Relaxed structures from a DFT study of an O vacancy holding one H in amorphous InGaZnO4 of low density (5.24 g/cm³)

They can include metastable forms and reference structures, such as a clean host or a free molecule. Learned potentials proposed many of the starting structures, and made any amorphous part.

A periodic cell (Ga24HIn24O95Zn24, charge -1), relaxed in HSE06:
168
Lattice="13.4297 0 0 0 13.4297 0 0 0 13.4297" pbc="T T T"
Zn 4.322 5.987 0.02
In 11.483 0.271 0.06
O 4.228 2.205 0.136
O 8.88 9.772 0.227
O 5.466 10.104 0.272
O 7.027 1.768 0.383
O 12.464 2.338 0.778
O 11.341 7.844 0.791
O 9.955 1.579 0.967
O 1.909 2.767 1.109
Ga 9.622 11.243 1.147
O 1.904 0.063 1.219
O 8.483 6.473 1.408
O 3.54 5.212 1.582
In 9.494 8.201 1.556
O 7.982 3.875 1.714
Ga 4.817 10.904 1.713
O 5.055 12.811 1.672
In 13.223 8.089 1.768
O 12.434 13.136 1.79
Ga 3.547 3.367 1.896
In 0.479 1.284 2.069
Ga 6.746 2.601 2.052
O 8.529 12.287 2.145
O 3.126 10.652 2.221
In 11.11 2.825 2.332
O 10.677 10.443 2.403
Zn 9.265 0.552 2.466
O 1.679 7.691 2.523
Zn 2.87 12.576 2.531
O 5.125 2.921 2.786
Zn 8.82 5.164 2.872
O 6.212 10.712 2.906
Zn 12.381 11.507 2.865
O 10.74 4.689 3.01
O 0.017 9.827 3.023
In 6.633 12.787 3.038
O 7.518 1.266 3.066
In 2.342 5.883 3.201
Zn 2.065 9.453 3.263
O 12.097 7.289 3.428
O 8.779 8.445 3.472
O 12.691 2.244 3.639
O 0.383 4.908 3.611
O 2.852 3.826 3.711
O 1.638 1.48 3.899
O 10.147 1.481 3.923
Ga 12.083 5.532 3.971
Zn 9.684 10.13 4.011
Ga 1.1 3.255 4.225
Ga 6.593 9.779 4.389
O 3.012 12.518 4.424
O 6.215 8.016 4.511
O 8.007 5.513 4.617
O 12.131 12.598 4.577
Ga 11.771 0.96 4.709
Zn 4.523 3.216 4.739
Ga 7.946 7.331 4.708
In 12.689 8.694 4.804
Zn 8.198 1.286 4.948
O 3.328 6.45 4.924
O 2.921 9.315 5.136
O 6.691 13.148 5.085
Ga 2.612 0.665 5.234
O 8.117 10.61 5.151
Zn 4.436 8.024 5.306
O 11.012 9.786 5.428
Zn 3.624 11.127 5.54
O 4.208 1.488 5.606
O 6.745 2.525 5.592
O 5.484 10.508 5.714
O 11.841 5.523 5.813
O 0.332 10.177 5.887
O 1.02 3.622 6.017
O 0.545 7.522 6.03
In 7.539 4.264 6.25
O 8.646 7.886 6.301
In 12.179 11.457 6.309
Ga 6.85 11.665 6.259
Ga 5.795 1.031 6.423
O 11.869 1.428 6.503
O 4.662 4.311 6.475
Ga 1.622 9.008 6.457
Ga 3.54 5.757 6.597
O 8.729 0.649 6.666
In 0.313 5.509 6.689
O 1.597 0.743 6.756
In 9.453 9.785 6.913
O 9.394 3.692 6.987
Zn 10.057 1.916 7.216
O 4.572 7.266 7.191
In 0.223 2.264 7.329
Zn 10.95 4.677 7.347
O 3.083 11.634 7.425
O 5.851 12.778 7.399
O 10.418 11.579 7.452
O 7.13 5.616 7.775
O 2.116 5.707 7.758
O 7.82 10.941 7.816
O 12.697 4.062 8.098
In 8.832 6.875 8.088
O 13.078 12.015 8.068
O 5.693 1.802 8.178
Zn 4.811 3.477 8.184
O 2.112 8.886 8.195
In 8.934 12.792 8.232
Ga 5.914 6.899 8.33
Ga 4.657 11.733 8.306
In 1.533 12.747 8.265
O 10.058 8.568 8.506
Zn 12.044 0.045 8.589
Zn 1.371 7.213 8.852
O 5.232 10.083 8.864
O 10.378 0.815 8.967
O 0.204 1.153 9.084
O 13.011 6.64 9.089
O 7.321 7.97 9.055
O 10.198 5.727 9.153
In 3.705 8.806 9.513
In 7.188 10.001 9.63
Ga 5.876 0.753 9.666
In 11.33 7.627 9.726
O 7.532 13.319 9.714
O 4.595 12.774 9.835
O 4.43 4.118 9.865
O 5.068 7.051 9.983
In 12.738 4.772 10.07
O 1.766 12.615 10.345
Zn 3.565 5.731 10.468
O 2.412 7.349 10.484
Zn 10.603 1.707 10.641
O 11.088 3.595 10.821
O 8.698 11.063 10.777
Zn 0.653 0.724 10.917
Zn 6.883 7.191 10.975
Ga 9.866 5.05 11.105
Ga 3.357 12.128 11.107
O 3.587 10.235 11.2
O 5.739 1.61 11.272
O 11.331 8.946 11.354
Ga 8.23 12.829 11.354
O 0.444 3.881 11.485
O 8.439 6.217 11.534
O 11.467 6.203 11.477
O 6.444 9.098 11.502
O 12.25 0.977 11.698
O 9.246 0.884 11.831
In 4.829 3.426 11.823
Zn 10.15 10.332 11.879
H 1.658 1.485 12.105
O 3.228 4.823 12.192
Ga 4.698 9.241 12.328
Zn 12.534 2.896 12.372
O 9.013 3.797 12.42
Zn 1.963 7.642 12.371
Ga 11.978 7.67 12.538
O 6.995 12.365 12.594
O 3.682 13.107 12.589
O 5.895 5.065 12.72
O 3.811 7.785 12.915
Zn 7.202 10.428 12.902
In 5.57 0.408 13.132
Ga 8.683 2.129 13.108
O 0.273 8.032 13.088
O 10.466 11.914 13.085
In 1.381 4.717 13.326
Ga 2.661 1.169 13.383
In 7.805 5.199 13.4

A periodic cell (Ga24HIn24O95Zn24, charge +1), relaxed in r2SCAN:
168
Lattice="13.4297 0 0 0 13.4297 0 0 0 13.4297" pbc="T T T"
In 11.323 0.275 0.033
In 7.896 5.318 0.045
Zn 4.158 5.875 0.012
Ga 2.637 0.915 0.068
O 8.84 9.767 0.219
O 5.385 10.085 0.31
O 6.931 1.922 0.404
O 3.886 2.121 0.696
O 11.36 7.853 0.799
O 9.995 1.662 1.061
O 12.723 2.266 1.074
Ga 9.572 11.247 1.14
O 1.759 0.025 1.382
O 3.304 5.131 1.503
O 8.557 6.526 1.516
In 9.549 8.289 1.639
O 8.228 3.839 1.692
In 13.218 8.063 1.786
Ga 4.783 10.876 1.78
O 5.012 12.813 1.753
O 12.133 12.978 1.816
Ga 3.777 3.429 2.02
Ga 6.88 2.701 2.141
O 8.559 12.295 2.219
O 3.085 10.663 2.293
In 11.169 2.835 2.433
O 10.598 10.329 2.372
In 0.207 0.852 2.452
O 1.679 7.674 2.544
Zn 9.31 0.55 2.552
Zn 2.899 12.59 2.636
O 5.378 3.309 2.93
Zn 8.904 5.187 2.925
O 6.212 10.717 2.932
Zn 12.263 11.378 2.923
O 13.424 9.806 3.042
O 7.53 1.275 3.09
O 10.794 4.703 3.057
In 6.636 12.789 3.11
In 2.313 5.847 3.241
Zn 2.041 9.436 3.321
O 12.077 7.282 3.448
O 8.65 8.557 3.485
O 0.384 4.848 3.584
O 2.871 3.728 3.681
O 1.636 1.429 3.915
O 12.63 2.193 3.861
Ga 12.118 5.537 4.026
Zn 9.611 10.2 4.027
O 10.067 1.475 4.072
Ga 1.084 3.202 4.252
Ga 6.592 9.79 4.434
O 3.054 12.541 4.51
O 8.04 5.553 4.617
O 6.175 8.028 4.577
O 12.2 12.655 4.575
Ga 7.921 7.367 4.709
Zn 4.663 3.253 4.833
In 12.658 8.675 4.849
Ga 11.643 0.955 4.919
Zn 8.195 1.324 5.034
O 3.321 6.415 4.958
O 6.693 13.209 5.147
O 2.916 9.306 5.174
O 8.093 10.705 5.174
Ga 2.636 0.687 5.317
Zn 4.412 8.018 5.346
O 11.012 9.871 5.385
O 6.704 2.583 5.621
Zn 3.616 11.114 5.6
O 4.217 1.538 5.674
O 5.479 10.542 5.758
O 11.857 5.557 5.852
O 0.337 10.173 5.886
O 1.029 3.605 6.036
O 0.563 7.499 6.038
O 8.681 8.013 6.243
In 7.539 4.328 6.259
In 12.21 11.483 6.318
Ga 6.821 11.719 6.31
Ga 5.817 1.077 6.514
O 4.728 4.378 6.509
Ga 1.608 9.001 6.49
O 11.777 1.38 6.705
Ga 3.544 5.773 6.657
O 1.542 0.728 6.782
In 0.326 5.499 6.756
O 8.525 0.813 6.866
In 9.452 9.923 6.899
O 9.384 3.741 7.004
O 4.52 7.316 7.28
O 10.379 11.771 7.346
Zn 9.949 1.987 7.44
In 0.206 2.266 7.394
Zn 10.927 4.731 7.364
O 3.037 11.63 7.476
O 5.828 12.831 7.475
O 7.164 5.753 7.719
O 2.14 5.664 7.838
O 7.81 11.023 7.853
In 8.861 7.02 8.017
O 12.69 4.073 8.111
O 13.028 11.986 8.134
Zn 5.006 3.586 8.204
O 2.032 8.891 8.245
O 5.663 1.833 8.292
Ga 4.612 11.791 8.346
In 1.48 12.744 8.327
In 8.874 12.854 8.341
Ga 5.936 6.966 8.364
Zn 11.953 0.044 8.544
O 10.088 8.731 8.496
Zn 1.366 7.179 8.897
O 5.222 10.155 8.882
O 10.327 0.819 9.108
O 0.163 1.11 9.144
O 10.201 5.875 9.087
O 12.997 6.653 9.113
O 7.357 8.074 9.051
H 2.694 2.769 9.391
In 3.683 8.872 9.473
In 11.341 7.724 9.696
In 7.173 10.101 9.665
Ga 5.824 0.752 9.762
O 5.132 4.548 9.788
O 4.536 12.796 9.912
O 7.487 13.375 9.885
O 5.128 7.285 10.037
In 12.496 4.798 10.081
O 1.714 12.523 10.433
O 10.785 3.658 10.487
Zn 3.827 5.883 10.459
O 2.458 7.296 10.48
Zn 10.607 1.787 10.753
O 8.717 11.125 10.786
In 2.153 3.273 10.945
Zn 0.491 0.506 10.965
Ga 9.726 5.087 11.012
Zn 6.964 7.363 10.962
O 3.547 10.196 11.248
Ga 3.33 12.078 11.167
O 5.551 1.623 11.392
O 11.352 8.937 11.405
O 0.333 4.043 11.494
O 11.366 6.169 11.476
Ga 8.281 12.85 11.49
O 8.391 6.289 11.555
O 6.451 9.19 11.552
In 5.394 3.639 11.655
O 12.23 1.101 11.815
O 3.446 4.572 11.921
Zn 10.09 10.269 11.888
O 9.288 0.917 12.013
O 1.548 1.69 12.238
O 8.846 3.829 12.34
Zn 1.947 7.636 12.306
Ga 4.683 9.183 12.344
Ga 11.948 7.585 12.541
Zn 13.202 2.701 12.735
O 7.019 12.403 12.735
O 3.695 13.038 12.687
O 3.791 7.684 12.876
O 5.913 5.108 12.987
Zn 7.14 10.45 12.998
O 10.356 11.907 13.044
O 0.287 7.708 13.108
Ga 8.677 2.238 13.233
In 5.57 0.409 13.29

A periodic cell (Ga24HIn24O95Zn24, charge +1), relaxed in HSE06:
168
Lattice="13.4297 0 0 0 13.4297 0 0 0 13.4297" pbc="T T T"
In 11.326 0.25 0.042
In 7.873 5.29 0.032
Zn 4.164 5.881 0.011
Ga 2.65 0.932 0.065
O 8.833 9.773 0.233
O 5.403 10.066 0.322
O 6.956 1.885 0.425
O 3.887 2.138 0.692
O 11.349 7.869 0.806
O 10.029 1.667 1.062
O 12.762 2.32 1.112
Ga 9.566 11.244 1.155
O 1.788 0.057 1.394
O 3.316 5.137 1.506
O 8.55 6.512 1.472
In 9.522 8.274 1.609
O 8.2 3.84 1.687
O 5.039 12.81 1.748
In 13.207 8.07 1.787
Ga 4.807 10.88 1.78
O 12.185 12.993 1.804
Ga 3.78 3.436 2.018
Ga 6.873 2.692 2.145
O 8.54 12.336 2.167
O 3.11 10.663 2.287
In 0.231 0.882 2.439
In 11.194 2.832 2.445
O 10.587 10.358 2.396
Zn 9.3 0.578 2.549
O 1.665 7.663 2.524
Zn 2.908 12.581 2.64
O 5.373 3.302 2.93
Zn 8.904 5.189 2.903
Zn 12.26 11.388 2.924
O 13.42 9.799 3.039
O 6.218 10.727 2.951
O 7.524 1.283 3.108
O 10.796 4.691 3.058
In 6.651 12.794 3.108
In 2.295 5.841 3.218
Zn 2.045 9.428 3.294
O 12.108 7.273 3.453
O 8.707 8.496 3.479
O 0.384 4.839 3.588
O 2.857 3.723 3.661
O 1.624 1.428 3.939
O 12.631 2.173 3.866
Ga 12.119 5.531 4.022
O 10.078 1.467 4.075
Zn 9.628 10.134 4.052
Ga 1.087 3.201 4.26
Ga 6.574 9.804 4.456
O 3.022 12.534 4.521
O 8.047 5.552 4.613
O 6.189 8.039 4.56
O 12.171 12.632 4.598
Ga 7.927 7.364 4.715
Zn 4.652 3.248 4.83
Ga 11.648 0.941 4.923
O 3.298 6.403 4.93
In 12.666 8.667 4.85
Zn 8.199 1.317 5.045
O 6.712 13.2 5.144
O 2.914 9.299 5.162
O 8.095 10.676 5.185
Ga 2.635 0.684 5.327
Zn 4.407 7.99 5.307
O 11.018 9.833 5.42
O 4.234 1.515 5.648
Zn 3.603 11.11 5.612
O 6.723 2.589 5.659
O 11.871 5.546 5.847
O 5.478 10.559 5.77
O 0.331 10.157 5.888
O 1.018 3.601 6.041
O 0.551 7.497 6.055
In 7.591 4.325 6.255
O 8.678 8.005 6.255
In 12.205 11.457 6.326
Ga 6.832 11.721 6.313
Ga 5.817 1.08 6.516
O 4.663 4.353 6.502
Ga 1.61 8.991 6.479
Ga 3.524 5.772 6.633
O 11.799 1.381 6.705
In 0.331 5.489 6.743
O 1.58 0.76 6.819
O 8.565 0.79 6.862
In 9.45 9.912 6.918
O 9.411 3.737 7.011
O 4.538 7.286 7.222
Zn 9.965 1.977 7.448
In 0.211 2.272 7.407
Zn 10.943 4.746 7.377
O 10.39 11.739 7.375
O 3.046 11.653 7.49
O 5.837 12.835 7.467
O 7.166 5.749 7.7
O 2.126 5.689 7.821
O 7.815 11.028 7.861
In 8.847 7.022 8.029
O 12.713 4.09 8.127
O 13.048 11.995 8.11
Zn 4.969 3.57 8.189
O 2.061 8.892 8.227
O 5.649 1.828 8.293
Ga 5.925 6.958 8.333
Ga 4.623 11.808 8.348
In 1.485 12.754 8.328
In 8.89 12.848 8.337
Zn 11.964 0.046 8.532
O 10.061 8.728 8.519
Zn 1.353 7.2 8.89
O 5.215 10.172 8.901
O 7.337 8.069 9.039
O 10.334 0.802 9.118
O 0.158 1.113 9.148
O 10.204 5.893 9.074
O 12.992 6.676 9.177
H 2.637 2.795 9.398
In 3.674 8.897 9.491
In 11.324 7.728 9.702
In 7.166 10.09 9.656
Ga 5.834 0.763 9.767
O 5.099 4.55 9.766
O 4.551 12.806 9.916
O 7.501 13.395 9.869
O 5.106 7.291 9.991
In 12.479 4.813 10.09
Zn 3.803 5.902 10.437
O 1.727 12.536 10.428
O 10.774 3.664 10.47
O 2.446 7.333 10.477
Zn 10.606 1.784 10.759
O 8.689 11.118 10.802
Zn 6.944 7.356 10.941
Zn 0.495 0.518 10.97
In 2.121 3.296 10.958
Ga 9.723 5.079 11.032
Ga 3.339 12.093 11.165
O 3.553 10.211 11.261
O 5.574 1.646 11.391
O 11.341 8.93 11.405
O 0.306 4.051 11.497
O 8.347 6.242 11.532
O 11.336 6.169 11.493
O 6.436 9.179 11.541
Ga 8.262 12.858 11.474
In 5.356 3.651 11.616
O 12.228 1.101 11.848
O 3.427 4.589 11.9
Zn 10.098 10.285 11.888
O 9.287 0.901 12.024
O 1.551 1.704 12.241
Zn 1.931 7.66 12.304
O 8.883 3.821 12.371
Ga 4.681 9.188 12.357
Ga 11.933 7.586 12.549
O 6.995 12.403 12.701
O 3.707 13.065 12.677
Zn 13.195 2.707 12.751
O 3.784 7.69 12.869
O 5.902 5.081 12.965
Zn 7.142 10.45 12.972
O 0.267 7.719 13.115
O 10.386 11.887 13.071
Ga 8.69 2.226 13.246
In 5.582 0.412 13.285

A periodic cell (Ga24HIn24O95Zn24, charge +1), relaxed in r2SCAN:
168
Lattice="13.4297 0 0 0 13.4297 0 0 0 13.4297" pbc="T T T"
In 11.454 0.284 0.048
In 7.746 5.193 0.015
Zn 4.296 5.945 0.18
O 8.945 9.729 0.229
O 5.463 10.134 0.23
O 6.8 1.845 0.317
O 12.429 2.478 0.8
O 11.406 7.917 0.788
O 9.889 1.597 0.962
O 1.971 0.266 1.068
Ga 9.612 11.252 1.136
O 8.518 6.449 1.436
O 1.739 3.159 1.5
In 9.557 8.179 1.599
O 5.037 12.815 1.593
Ga 4.762 10.87 1.681
O 7.892 3.868 1.751
O 3.561 5.317 1.801
In 13.252 8.114 1.802
O 12.468 13.218 1.771
In 0.516 1.386 2.027
Ga 6.631 2.604 2.063
O 8.488 12.289 2.123
O 3.048 10.762 2.152
Ga 3.399 3.537 2.28
In 11.069 2.848 2.376
O 10.704 10.506 2.396
Zn 2.934 12.74 2.367
Zn 9.255 0.534 2.479
O 1.697 7.782 2.595
O 4.985 2.788 2.801
Zn 8.791 5.145 2.905
O 6.129 10.729 2.912
Zn 12.395 11.576 2.853
O 7.486 1.278 3.026
O 0.017 9.894 3.015
In 6.585 12.795 3.03
O 10.719 4.724 3.075
Zn 2.046 9.584 3.27
In 2.351 6.043 3.414
O 12.054 7.337 3.447
O 8.749 8.512 3.468
O 12.711 2.294 3.663
O 0.391 5.019 3.728
O 1.745 1.626 3.817
O 10.13 1.493 3.921
O 2.893 3.998 4.05
Ga 12.055 5.589 4.039
Zn 9.696 10.202 3.989
Ga 1.059 3.326 4.285
O 3.134 12.66 4.268
Ga 6.618 9.809 4.381
O 7.994 5.536 4.633
O 6.226 8.055 4.59
O 12.16 12.647 4.555
Ga 11.786 1 4.706
Ga 7.958 7.359 4.707
In 12.701 8.757 4.81
Zn 8.156 1.316 4.922
Zn 4.561 3.255 4.947
O 3.412 6.6 5.086
O 2.94 9.411 5.118
O 8.129 10.692 5.099
O 6.647 13.199 5.079
Ga 2.621 0.728 5.172
Zn 4.485 8.189 5.445
O 11.031 9.869 5.398
Zn 3.662 11.229 5.37
O 6.657 2.582 5.535
O 5.493 10.557 5.73
O 4.15 1.544 5.791
O 11.825 5.575 5.893
O 0.362 10.26 5.877
O 0.581 7.57 6.02
O 0.957 3.634 6.088
Ga 6.898 11.709 6.241
In 7.521 4.28 6.267
O 8.693 7.922 6.282
In 12.214 11.545 6.32
Ga 1.645 9.083 6.45
Ga 5.807 1.058 6.454
O 11.84 1.449 6.503
O 1.449 0.699 6.594
O 8.642 0.719 6.681
O 4.749 4.415 6.659
In 0.322 5.556 6.741
Ga 3.586 5.845 6.723
In 9.509 9.808 6.898
O 9.377 3.693 7.015
Zn 10.057 1.915 7.198
O 3.109 11.704 7.254
In 0.185 2.239 7.37
Zn 10.956 4.628 7.358
O 4.58 7.403 7.393
O 10.46 11.616 7.449
O 5.926 12.82 7.445
O 7.215 5.633 7.808
O 2.128 5.73 7.822
O 7.867 10.942 7.768
In 8.936 6.888 8.047
O 5.779 1.843 8.226
O 12.661 4.014 8.178
O 2.104 8.965 8.2
Ga 4.67 11.681 8.154
O 13.096 12.01 8.153
In 1.561 12.772 8.151
In 8.972 12.805 8.21
Zn 4.84 3.487 8.318
Ga 6.033 6.91 8.373
O 10.195 8.558 8.45
Zn 12.107 0.017 8.802
O 5.297 10.094 8.812
Zn 1.395 7.276 8.877
O 10.423 0.826 8.967
O 13.07 6.602 9.124
O 7.434 8.01 9.055
O 0.393 1.088 9.16
O 10.211 5.732 9.246
In 3.828 8.697 9.367
Ga 5.93 0.607 9.576
In 7.257 10.055 9.618
O 4.518 12.746 9.697
O 7.554 13.143 9.72
In 11.387 7.621 9.752
O 4.361 4.028 10.038
In 12.734 4.754 10.123
O 5.231 6.958 10.058
H 1.318 11.21 10.238
O 1.863 12.005 10.173
O 2.537 7.354 10.424
Zn 3.673 5.744 10.525
Zn 10.483 1.715 10.648
O 8.834 11.006 10.756
O 11.047 3.598 10.892
Zn 7.022 7.256 10.962
Ga 3.549 11.844 10.991
Zn 0.632 1.283 11.091
Ga 9.832 5.069 11.131
O 3.703 10.029 11.132
O 5.839 1.369 11.256
O 11.461 8.903 11.403
Ga 8.325 12.734 11.369
O 0.389 3.579 11.497
O 11.53 6.117 11.534
O 6.539 9.101 11.504
O 8.459 6.244 11.644
O 12.121 1.058 11.675
O 9.156 0.894 11.835
In 5.112 3.222 11.797
Zn 10.208 10.245 11.923
O 2.814 5.377 12.3
Ga 4.788 9.118 12.323
Zn 12.18 2.994 12.44
O 8.892 3.767 12.397
Zn 2.096 7.319 12.373
O 3.717 12.866 12.471
Ga 12.077 7.582 12.569
O 7.091 12.256 12.612
Ga 2.4 0.763 12.758
O 5.779 4.892 12.848
O 3.568 2.34 12.918
In 1.901 3.706 12.95
O 3.916 7.729 13.012
Zn 7.252 10.336 12.957
In 5.6 0.192 13.086
Ga 8.566 2.107 13.13
O 10.424 11.93 13.051
O 0.388 7.623 13.162

A periodic cell (Ga24HIn24O95Zn24, charge +1), relaxed in HSE06:
168
Lattice="13.4297 0 0 0 13.4297 0 0 0 13.4297" pbc="T T T"
In 11.477 0.276 0.066
Zn 4.283 5.95 0.18
O 8.944 9.743 0.246
O 5.485 10.099 0.25
O 6.821 1.804 0.339
O 12.446 2.491 0.817
O 11.382 7.925 0.802
O 9.916 1.601 0.954
O 1.991 0.278 1.083
Ga 9.623 11.257 1.149
O 8.485 6.428 1.398
O 1.758 3.166 1.484
In 9.506 8.149 1.551
O 5.065 12.802 1.595
O 7.871 3.862 1.74
Ga 4.791 10.865 1.685
O 3.567 5.331 1.814
In 13.236 8.124 1.803
O 12.509 13.23 1.768
In 0.536 1.4 2.025
Ga 6.628 2.592 2.066
O 8.478 12.322 2.074
O 3.079 10.749 2.152
Ga 3.403 3.553 2.279
In 11.099 2.838 2.386
O 10.707 10.57 2.431
Zn 2.939 12.717 2.371
Zn 9.249 0.561 2.469
O 1.679 7.77 2.581
O 4.985 2.801 2.789
Zn 8.791 5.135 2.879
O 6.147 10.73 2.924
Zn 12.404 11.593 2.869
O 7.485 1.281 3.042
O 0.018 9.886 3.016
In 6.61 12.79 3.026
O 10.728 4.712 3.062
Zn 2.052 9.569 3.249
In 2.34 6.043 3.4
O 8.79 8.465 3.45
O 12.084 7.33 3.452
O 12.726 2.288 3.669
O 0.395 5.012 3.724
O 1.744 1.631 3.822
O 10.157 1.487 3.913
O 2.886 4.002 4.041
Ga 12.059 5.583 4.025
Zn 9.711 10.148 3.998
Ga 1.062 3.326 4.286
O 3.094 12.644 4.282
Ga 6.608 9.813 4.397
O 8.012 5.535 4.624
O 6.244 8.056 4.589
O 12.182 12.652 4.586
Ga 11.801 1.001 4.717
Ga 7.974 7.357 4.708
In 12.708 8.751 4.808
Zn 8.155 1.303 4.935
Zn 4.54 3.265 4.957
O 3.388 6.59 5.075
O 2.938 9.401 5.117
O 8.133 10.663 5.107
O 6.669 13.188 5.072
Ga 2.622 0.728 5.169
Zn 4.481 8.161 5.423
O 11.039 9.843 5.418
Zn 3.649 11.222 5.389
O 6.685 2.585 5.579
O 5.495 10.567 5.731
O 4.173 1.528 5.75
O 11.841 5.565 5.878
O 0.355 10.241 5.884
O 0.568 7.567 6.026
O 0.955 3.636 6.085
Ga 6.908 11.706 6.237
In 7.58 4.279 6.256
O 8.716 7.911 6.282
In 12.212 11.521 6.322
Ga 1.644 9.069 6.445
Ga 5.807 1.057 6.456
O 11.864 1.469 6.509
O 1.497 0.739 6.627
O 8.684 0.692 6.673
O 4.689 4.404 6.666
In 0.329 5.551 6.713
Ga 3.562 5.85 6.717
In 9.515 9.798 6.909
O 9.406 3.689 7.027
Zn 10.072 1.903 7.213
O 3.118 11.716 7.276
In 0.199 2.255 7.377
Zn 10.982 4.632 7.356
O 4.578 7.388 7.366
O 5.931 12.817 7.428
O 10.468 11.596 7.459
O 7.215 5.641 7.769
O 2.102 5.749 7.811
O 7.874 10.941 7.772
In 8.923 6.896 8.056
O 13.109 12.02 8.13
In 1.562 12.777 8.14
O 5.742 1.83 8.231
O 12.686 4.04 8.189
O 2.116 8.955 8.189
Ga 4.685 11.687 8.159
In 8.987 12.794 8.204
Zn 4.798 3.47 8.315
Ga 6.021 6.9 8.35
O 10.17 8.561 8.474
Zn 12.118 0.023 8.789
O 5.292 10.093 8.817
Zn 1.378 7.283 8.886
O 10.427 0.811 8.977
O 7.414 8.003 9.041
O 0.386 1.096 9.152
O 10.196 5.753 9.249
O 13.057 6.628 9.203
In 3.82 8.707 9.373
Ga 5.934 0.619 9.589
In 7.251 10.04 9.607
O 4.551 12.738 9.707
O 7.568 13.179 9.696
In 11.364 7.629 9.769
O 4.331 4.035 10.034
O 5.215 6.957 10.027
In 12.711 4.769 10.136
H 1.325 11.243 10.242
O 1.878 12.026 10.163
O 2.532 7.378 10.425
Zn 3.657 5.758 10.538
Zn 10.473 1.711 10.659
O 8.811 11.009 10.755
O 11.034 3.608 10.891
Zn 6.998 7.252 10.947
Ga 3.558 11.858 10.993
Zn 0.616 1.276 11.089
Ga 9.819 5.073 11.136
O 3.713 10.046 11.136
O 5.839 1.384 11.266
Ga 8.298 12.742 11.345
O 11.445 8.906 11.41
O 0.369 3.616 11.511
O 6.53 9.099 11.491
O 11.489 6.127 11.557
O 8.413 6.206 11.631
O 12.107 1.069 11.702
O 9.141 0.88 11.837
In 5.077 3.223 11.772
Zn 10.221 10.284 11.917
O 2.788 5.393 12.31
Ga 4.785 9.127 12.329
O 8.885 3.75 12.402
Zn 2.078 7.34 12.377
Zn 12.176 3.001 12.451
O 3.732 12.883 12.468
Ga 12.051 7.59 12.582
O 7.059 12.246 12.567
Ga 2.401 0.762 12.77
O 5.755 4.866 12.841
O 3.535 2.357 12.877
In 1.888 3.717 12.94
Zn 7.255 10.334 12.937
O 3.913 7.734 12.998
In 5.611 0.187 13.09
Ga 8.573 2.093 13.136
O 10.464 11.924 13.076
O 0.36 7.647 13.169
In 7.717 5.157 13.428
